Relaxed surfaces of YPt2Zn4 (I4/mmm)

Miller indices refer to the conventional cell with roughly a = 6.5 Å, c = 5.3 Å. A slab's termination, or an adsorbate's site, needn't be the most stable one. Unless it was free, the lattice is the bulk crystal's, which may come from another functional.

A (211) slab (10 Pt, 5 Y and 20 Zn atoms), relaxed in r2SCAN with the first 11 atoms held:
35
Lattice="5.2938 0 0 1.1864 8.3149 0 0 0 27.0461" pbc="T T F"
Pt 5.202 5.127 11.617
Zn 2.44 1.205 11.772
Zn 5.409 2.672 12.733
Pt 3.833 7.066 12.888
Zn 1.186 6.761 13.352
Y 2.556 3.877 13.523
Zn 3.925 0.994 13.694
Pt 1.278 0.689 14.158
Zn 4.996 5.083 14.313
Zn 2.671 6.549 15.274
Pt 5.202 2.628 15.429
Zn 3.014 8.194 7.591
Zn 2.426 3.476 8.133
Pt 5.776 7.644 8.137
Zn 2.382 5.964 8.257
Zn 5.476 1.801 8.394
Y 5.071 4.915 8.732
Pt 3.039 1.305 9.196
Zn 3.885 7.177 10.16
Pt 1.23 3.02 10.451
Zn 3.879 3.06 10.814
Y 6.424 8.301 10.828
Zn 2.438 5.368 10.914
Zn 2.673 2.387 16.132
Zn 1.232 4.695 16.232
Y 5.167 7.769 16.218
Pt 3.881 4.735 16.595
Zn 1.226 0.578 16.886
Pt 2.072 6.45 17.85
Y 5.334 2.839 18.314
Zn 4.929 5.954 18.652
Zn 2.729 1.791 18.789
Pt 4.629 0.111 18.909
Zn 2.685 4.279 18.913
Zn 3.283 7.876 19.455

A (110) slab (6 Pt, 3 Y and 12 Zn atoms), relaxed in r2SCAN with the first 7 atoms held:
21
Lattice="5.2938 0 0 2.5555 4.6361 0 0 0 27.2504" pbc="T T F"
Y 0 0 12.208
Zn 2.44 1.441 12.208
Zn 5.409 3.195 12.208
Zn 3.925 2.318 13.932
Pt 2.647 0 14.487
Pt 1.278 2.318 14.487
Zn 0 0 15.042
Zn 1.418 0.837 7.549
Zn 6.432 3.799 7.549
Y 3.925 2.318 7.703
Zn 0 0 9.359
Pt 2.647 0 9.958
Pt 1.278 2.318 9.958
Zn 3.925 2.318 10.496
Zn 1.383 0.817 16.767
Zn 6.466 3.819 16.767
Y 3.925 2.318 16.901
Pt 2.647 0 18.822
Pt 1.278 2.318 18.822
Zn 0 0 19.041
Zn 3.925 2.318 19.701

A (321) slab (14 Pt, 7 Y and 28 Zn atoms), relaxed in r2SCAN with the first 18 atoms held:
49
Lattice="5.2938 0 0 -1.5519 12.4544 0 0 0 27.2806" pbc="T T F"
Zn 1.186 7.103 11.56
Zn 0.115 2.973 11.789
Pt 2.464 9.463 11.892
Y 2.556 4.314 12.316
Pt 1.095 11.62 12.74
Zn -0.298 5.656 12.844
Zn 3.925 1.526 13.072
Zn 3.742 11.417 13.257
Zn 2.671 7.288 13.485
Pt 1.278 1.323 13.589
Y -0.183 8.629 14.013
Pt -0.091 3.48 14.437
Zn 2.258 9.97 14.54
Zn 1.186 5.841 14.769
Zn 2.556 3.277 14.954
Zn -0.068 11.602 15.182
Pt 3.833 5.638 15.285
Y 3.925 0.489 15.71
Zn -0.541 9.127 7.667
Zn 0.547 11.3 7.772
Zn 0.5 1.147 7.95
Pt 3.215 11.115 8.134
Pt 3.194 0.866 8.755
Zn -0.38 6.96 8.78
Y 2.242 8.624 9.103
Zn 4.18 3.144 9.215
Pt 1.522 2.93 9.542
Zn 2.615 5.337 9.518
Zn 1.317 11.17 10.212
Pt 0.112 5.085 10.338
Y 0.108 0.077 10.583
Zn -0.335 9.493 11.047
Pt 3.768 7.149 11.132
Zn 2.631 1.413 11.162
Pt 2.467 7.839 15.984
Zn 1.236 1.758 16.254
Zn 3.579 10.175 16.461
Zn -0.264 7.427 16.717
Pt 0.854 9.783 16.796
Y 0.555 4.55 17.341
Zn 3.226 3.455 17.36
Pt -0.408 11.979 17.77
Zn 3.221 6.079 17.87
Pt 4.939 1.857 18.177
Zn 1.422 7.729 18.491
Zn 2.508 1.352 18.708
Y 4.079 9.143 18.996
Zn 1.376 10.668 19.143
Zn 3.211 12.19 19.566

A (112) slab (10 Pt, 5 Y and 20 Zn atoms), relaxed in r2SCAN:
35
Lattice="5.2938 0 0 0 9.1162 0 0 0 26.3257" pbc="T T F"
Zn 0.516 0 7.677
Y 4.451 4.558 8.269
Zn 1.683 2.28 8.427
Zn 1.683 6.837 8.427
Pt 4.429 1.807 8.662
Pt 4.429 7.309 8.662
Zn 2.654 0 9.251
Zn 1.874 4.558 9.53
Zn 5.267 2.991 10.795
Zn 5.267 6.125 10.795
Y 5.116 0 10.894
Pt 2.75 2.288 10.858
Pt 2.75 6.828 10.858
Zn 1.45 4.558 11.906
Zn 2.361 0 12.259
Zn 3.925 1.703 13.163
Pt 1.278 2.25 13.163
Y 3.925 4.558 13.163
Pt 1.278 6.866 13.163
Zn 3.925 7.413 13.163
Zn 0.195 0 14.066
Zn 1.105 4.558 14.42
Y 2.733 0 15.431
Pt 5.1 2.288 15.468
Zn 2.583 2.991 15.53
Zn 2.583 6.125 15.53
Pt 5.1 6.828 15.468
Zn 0.681 4.558 16.796
Zn 5.196 0 17.074
Pt 3.421 1.807 17.664
Pt 3.421 7.309 17.664
Zn 0.872 2.28 17.899
Zn 0.872 6.837 17.899
Y 3.398 4.558 18.056
Zn 2.039 0 18.648
